Relaxed surfaces of RbMo2F5O4 (Imm2)

Miller indices refer to the conventional cell with roughly a = 6.4 Å, b = 14.4 Å, c = 4.0 Å. A slab's termination, or an adsorbate's site, needn't be the most stable one. Unless it was free, the lattice is the bulk crystal's, which may come from another functional.

A (010) slab (10 F, 4 Mo, 8 O and 2 Rb atoms), relaxed in r2SCAN+rVV10:
24
Lattice="3.9042 0 0 0 6.5757 0 0 0 30.5935" pbc="T T F"
O 3.809 0 8.062
Mo 3.634 0 9.718
O 1.905 0 9.955
F 0.014 1.843 10.086
F 0.014 4.733 10.086
F 0 0 11.84
Rb 1.917 3.288 11.898
F 3.898 1.836 13.558
F 3.898 4.74 13.558
O 1.893 0 13.719
Mo 3.62 0 13.921
O 1.881 3.288 15.009
O 3.833 0 15.584
Mo 1.667 3.288 16.673
O 3.845 3.288 16.875
F 1.946 1.452 17.036
F 1.946 5.123 17.036
Rb 3.869 0 18.696
F 1.952 3.288 18.754
F 1.966 1.445 20.508
F 1.966 5.131 20.508
O 3.857 3.288 20.639
Mo 1.682 3.288 20.875
O 1.857 3.288 22.531

A (110) slab (20 F, 8 Mo, 16 O and 4 Rb atoms), relaxed in r2SCAN+rVV10 with the first 18 atoms held:
48
Lattice="7.8085 0 0 1.9521 7.9225 0 0 0 27.8655" pbc="T T F"
Mo 3.618 0.819 11.812
Mo 7.522 0.819 11.812
F 3.909 5.062 11.881
F 7.813 5.062 11.881
O 1.868 7.246 12.495
O 5.772 7.246 12.495
F 3.909 1.909 13.319
F 7.813 1.909 13.319
Rb 1.915 4.093 13.933
Rb 5.819 4.093 13.933
F 3.909 6.278 14.547
F 7.813 6.278 14.547
O 1.868 0.941 15.371
O 5.772 0.941 15.371
F 3.909 3.125 15.985
F 7.813 3.125 15.985
Mo 3.618 7.367 16.053
Mo 7.522 7.367 16.053
F 3.857 3.72 8.46
F 7.857 3.699 8.471
Rb 1.909 1.587 8.62
O 7.605 6.205 9.414
O 3.897 6.259 9.42
F 7.775 0.309 10.017
F 3.936 0.362 10.022
Mo 3.632 4.722 10.044
O 1.897 4.592 10.11
Mo 7.497 4.668 10.056
O 5.781 4.392 10.172
F 3.744 2.746 10.849
F 7.895 2.715 10.848
O 1.885 0.995 11.712
O 5.796 1.062 11.75
O 1.891 7.136 16.116
O 5.789 7.178 16.153
F 3.96 5.457 17.021
F 7.688 5.459 17.017
O 5.797 3.633 17.746
O 1.891 3.756 17.709
Mo 3.608 3.502 17.813
Mo 7.533 3.478 17.82
F 3.878 7.854 17.85
F 7.823 7.855 17.843
O 3.743 1.953 18.445
O 7.774 1.951 18.451
Rb 5.813 6.588 19.25
F 3.951 4.465 19.403
F 7.77 4.486 19.402

A (010) slab (15 F, 6 Mo, 12 O and 3 Rb atoms), relaxed in r2SCAN+rVV10 with the first 14 atoms held:
36
Lattice="3.9042 0 0 0 6.5757 0 0 0 37.8015" pbc="T T F"
O 1.868 3.288 15.158
O 3.82 0 15.436
Mo 1.666 3.288 16.802
O 3.862 3.288 17.01
F 1.957 1.465 17.168
F 1.957 5.111 17.168
Rb 3.867 0 18.901
F 1.948 3.288 18.901
F 1.957 1.465 20.633
F 1.957 5.111 20.633
O 3.862 3.288 20.792
Mo 1.666 3.288 21
O 3.82 0 22.366
O 1.868 3.288 22.644
O 3.805 0 7.919
Mo 3.629 0 9.575
O 1.9 0 9.812
F 0.009 1.842 9.946
F 0.009 4.733 9.946
F 3.901 0 11.696
Rb 1.907 3.288 11.775
F 3.892 1.842 13.425
F 3.892 4.733 13.425
O 1.885 0 13.566
Mo 3.611 0 13.775
Mo 3.611 0 24.027
O 1.885 0 24.236
F 3.892 1.842 24.376
F 3.892 4.733 24.376
Rb 1.907 3.288 26.026
F 3.901 0 26.106
F 0.009 1.842 27.855
F 0.009 4.733 27.855
O 1.9 0 27.99
Mo 3.629 0 28.227
O 3.805 0 29.882
